Relaxed structures: Pm-3m VRh3(110) on P2/c Lu2WO6(100)

3 cells of VRh3(110) on 1 of Lu2WO6(100), with [1-10] along [010]; the film is strained by −1.8% and −2.3% in the plane and +1.5% along its normal. The learned potential PET-MAD placed the film on the substrate, for up to three pairs of terminations. DFT then relaxed up to 6 Å on each side of the interface, with the rest of the substrate held and the rest of the film rigid, and the same atoms of each slab alone.

The strained slab of Pm-3m VRh3(110) alone (45 Rh and 15 V atoms), relaxed in r2SCAN+rVV10:
60
Lattice="5.2086 0 0 0 11.1055 0 0 0 25.6" pbc="T T F"
Rh 3.861 0.622 6.798
Rh 3.861 4.324 6.798
Rh 3.861 8.025 6.798
V 1.257 0.622 7.001
V 1.257 4.324 7.001
V 1.258 8.026 7.001
Rh 2.558 2.473 8.009
Rh 5.164 2.473 8.009
Rh 2.558 6.174 8.01
Rh 5.164 6.174 8.009
Rh 2.558 9.876 8.009
Rh 5.164 9.876 8.009
Rh 1.256 0.622 9.414
Rh 1.256 4.324 9.414
Rh 1.256 8.025 9.414
V 3.861 0.622 9.453
V 3.861 4.324 9.454
V 3.861 8.026 9.454
Rh 2.555 2.473 10.801
Rh 5.166 2.473 10.8
Rh 2.555 6.175 10.801
Rh 5.166 6.175 10.8
Rh 2.555 9.876 10.801
Rh 5.166 9.876 10.8
V 1.257 0.622 12.147
Rh 3.861 0.622 12.147
V 1.257 4.324 12.147
Rh 3.861 4.324 12.147
V 1.257 8.025 12.147
Rh 3.861 8.025 12.147
Rh 2.559 2.473 13.499
Rh 5.163 2.473 13.499
Rh 2.559 6.175 13.499
Rh 5.163 6.175 13.499
Rh 2.559 9.876 13.499
Rh 5.163 9.876 13.499
Rh 1.256 0.622 14.81
Rh 1.256 4.324 14.81
Rh 1.256 8.026 14.81
V 3.862 0.621 14.864
V 3.862 4.323 14.864
V 3.862 8.025 14.864
Rh 2.561 2.473 16.155
Rh 5.162 2.472 16.156
Rh 2.561 6.175 16.155
Rh 5.162 6.174 16.156
Rh 2.561 9.877 16.155
Rh 5.162 9.876 16.156
Rh 3.861 0.621 17.465
Rh 3.861 4.323 17.465
Rh 3.861 8.025 17.465
V 1.257 0.621 17.6
V 1.257 4.323 17.6
V 1.257 8.025 17.6
Rh 2.53 2.469 18.776
Rh 5.197 2.472 18.775
Rh 2.53 6.171 18.776
Rh 5.197 6.174 18.775
Rh 2.53 9.873 18.776
Rh 5.197 9.876 18.775

The interface (24 Lu, 72 O, 45 Rh, 15 V and 12 W atoms), relaxed in r2SCAN+rVV10:
168
Lattice="5.2086 0 0 0 11.1055 0 0 0 50.4" pbc="T T F"
O 4.827 1.663 7.24
O 0.632 6.899 7.207
Lu 1.063 3.224 7.823
O 3.104 10.812 8.033
O 2.074 5.017 8.257
W 4.008 1.035 8.741
O 2.671 2.423 8.802
W 1.251 6.793 8.796
O 2.709 7.952 8.886
O 5.172 2.927 9.51
O 0.294 8.325 9.538
O 0.232 0.312 9.644
Lu 1.792 9.831 9.566
Lu 3.547 4.454 9.75
O 5.096 5.864 9.786
O 2.907 0.546 10.521
O 2.461 6.074 10.657
Lu 4.006 7.578 10.937
Lu 1.265 1.981 11.073
O 2.772 3.499 11.486
O 2.453 9.113 11.465
O 0.137 3.743 12.117
O 5.092 9.329 12.093
O 5.039 1.336 12.537
Lu 1.642 5.328 12.476
O 0.17 6.928 12.55
Lu 3.568 10.828 12.486
O 2.504 1.693 13.136
W 3.932 3.013 13.062
O 2.705 7.246 13.136
W 1.277 8.565 13.062
O 3.386 4.669 13.71
O 1.823 10.222 13.71
O 0.727 5.125 14.546
O 4.481 10.677 14.546
Lu 0.957 1.065 14.654
Lu 4.252 6.618 14.654
O 4.481 2.559 14.761
O 0.727 8.112 14.761
O 1.823 3.015 15.597
O 3.386 8.568 15.597
O 2.504 0.438 16.172
W 1.277 4.671 16.245
O 2.705 5.991 16.172
W 3.932 10.224 16.245
O 5.023 0.779 16.739
O 0.185 6.331 16.739
Lu 3.568 2.396 16.798
Lu 1.641 7.948 16.798
O 5.043 3.934 17.186
O 0.165 9.486 17.186
O 2.411 4.149 17.825
O 2.797 9.702 17.825
Lu 1.242 0.105 18.255
Lu 3.966 5.658 18.255
O 2.797 1.613 18.685
O 2.411 7.166 18.685
O 0.165 1.829 19.324
O 5.043 7.382 19.324
Lu 1.641 3.367 19.712
Lu 3.568 8.92 19.712
O 0.185 4.984 19.77
O 5.023 10.537 19.77
W 3.932 1.091 20.265
O 2.705 5.325 20.338
W 1.277 6.644 20.265
O 2.504 10.878 20.338
O 3.386 2.748 20.913
O 1.823 8.301 20.913
O 0.727 3.204 21.749
O 4.481 8.757 21.749
Lu 4.252 4.697 21.856
Lu 0.957 10.25 21.856
O 4.481 0.638 21.964
O 0.727 6.191 21.964
O 1.823 1.094 22.799
O 3.386 6.647 22.799
W 1.277 2.746 23.437
O 2.704 4.063 23.382
W 3.939 8.301 23.437
O 2.515 9.621 23.384
O 0.175 4.436 23.947
O 5.05 9.962 23.893
Lu 3.589 0.461 24.04
Lu 1.635 6.033 23.986
O 5.028 2.049 24.352
O 0.155 7.569 24.385
O 2.422 2.202 25.037
O 2.788 7.788 25.061
Lu 1.25 9.354 25.415
Lu 3.957 3.742 25.462
O 2.345 5.225 25.84
O 2.883 10.745 25.937
O 0.234 11.097 26.376
O 4.965 5.466 26.652
Lu 1.755 1.39 26.897
Lu 3.59 7.114 26.891
O 5.075 8.65 26.898
O 0.212 2.978 26.992
W 1.274 4.666 27.416
O 2.737 3.392 27.508
W 4.174 10.284 27.543
O 2.794 9.032 27.877
O 3.449 0.862 28.119
O 2.065 6.201 28.123
Lu 4.185 2.705 28.98
O 0.044 10.43 29.039
O 0.627 4.272 29.181
Rh 2.026 9.45 29.889
Rh 2.013 6.49 30.122
Rh 1.447 2.2 30.255
V 0.563 0.11 30.703
V 0.837 4.557 31.13
Rh 3.408 0.614 31.189
Rh 3.397 4.345 31.257
Rh 3.654 8.045 31.313
V 0.78 8.04 31.36
Rh 4.867 2.475 32.438
Rh 2.171 9.89 32.538
Rh 4.811 6.108 32.592
Rh 4.761 9.978 32.644
Rh 2.286 2.499 32.696
Rh 2.235 6.207 32.66
V 3.541 4.274 33.85
V 3.518 0.678 33.852
Rh 0.872 8.055 33.931
V 3.511 8.085 33.919
Rh 0.927 0.655 33.961
Rh 0.922 4.335 33.958
Rh 4.809 2.491 35.245
Rh 2.203 2.5 35.316
Rh 2.204 6.205 35.304
Rh 4.818 6.194 35.29
Rh 2.223 9.893 35.262
Rh 4.831 9.907 35.312
V 0.907 0.645 36.622
Rh 3.512 0.645 36.622
V 0.907 4.347 36.622
Rh 3.512 4.347 36.622
V 0.907 8.049 36.622
Rh 3.512 8.049 36.622
Rh 2.212 2.496 37.948
Rh 2.212 6.198 37.948
Rh 2.212 9.899 37.948
Rh 4.817 2.496 37.951
Rh 4.817 6.197 37.951
Rh 4.817 9.899 37.951
Rh 0.906 0.645 39.284
Rh 0.906 4.347 39.284
Rh 0.906 8.049 39.284
V 3.514 0.645 39.351
V 3.514 4.347 39.351
V 3.514 8.049 39.351
Rh 2.227 2.494 40.617
Rh 4.793 2.495 40.638
Rh 2.227 6.195 40.617
Rh 4.793 6.197 40.638
Rh 2.227 9.897 40.617
Rh 4.793 9.898 40.638
V 0.83 0.647 41.895
V 0.83 4.349 41.895
V 0.83 8.051 41.895
Rh 3.506 0.644 41.991
Rh 3.506 4.346 41.991
Rh 3.506 8.048 41.991
Rh 1.612 2.502 43.139
Rh 1.612 6.204 43.139
Rh 1.612 9.905 43.139

The strained slab of Pm-3m VRh3(110) alone (45 Rh and 15 V atoms), relaxed in r2SCAN+rVV10:
60
Lattice="5.2086 0 0 0 11.1055 0 0 0 26.88" pbc="T T F"
Rh 1.583 2.542 6.917
Rh 1.583 6.244 6.917
Rh 1.583 9.946 6.917
Rh 3.549 0.69 8.031
Rh 3.549 4.391 8.031
Rh 3.549 8.093 8.031
V 0.853 0.69 8.176
V 0.853 4.392 8.176
V 0.853 8.094 8.176
Rh 2.261 2.541 9.424
Rh 4.823 2.541 9.405
Rh 2.261 6.243 9.424
Rh 4.823 6.242 9.405
Rh 2.261 9.944 9.424
Rh 4.823 9.944 9.405
V 3.536 0.69 10.706
V 3.536 4.392 10.706
V 3.536 8.094 10.706
Rh 0.918 0.69 10.759
Rh 0.918 4.392 10.759
Rh 0.918 8.094 10.759
Rh 2.236 2.541 12.106
Rh 4.84 2.541 12.111
Rh 2.236 6.243 12.106
Rh 4.84 6.243 12.111
Rh 2.236 9.944 12.106
Rh 4.84 9.944 12.111
V 0.929 0.69 13.444
Rh 3.534 0.69 13.444
V 0.929 4.392 13.444
Rh 3.534 4.392 13.444
V 0.929 8.094 13.444
Rh 3.534 8.094 13.444
Rh 2.234 2.54 14.769
Rh 4.839 2.54 14.773
Rh 2.234 6.242 14.769
Rh 4.839 6.242 14.773
Rh 2.234 9.944 14.769
Rh 4.839 9.944 14.773
Rh 0.927 0.69 16.106
Rh 0.927 4.392 16.106
Rh 0.927 8.093 16.106
V 3.536 0.69 16.172
V 3.536 4.392 16.172
V 3.536 8.094 16.172
Rh 2.249 2.538 17.438
Rh 2.249 6.24 17.438
Rh 2.249 9.942 17.438
Rh 4.815 2.539 17.459
Rh 4.815 6.241 17.459
Rh 4.815 9.943 17.459
V 0.851 0.692 18.716
V 0.851 4.393 18.716
V 0.851 8.095 18.716
Rh 3.528 0.689 18.813
Rh 3.528 4.39 18.813
Rh 3.528 8.092 18.813
Rh 1.634 2.546 19.961
Rh 1.634 6.248 19.961
Rh 1.634 9.95 19.961
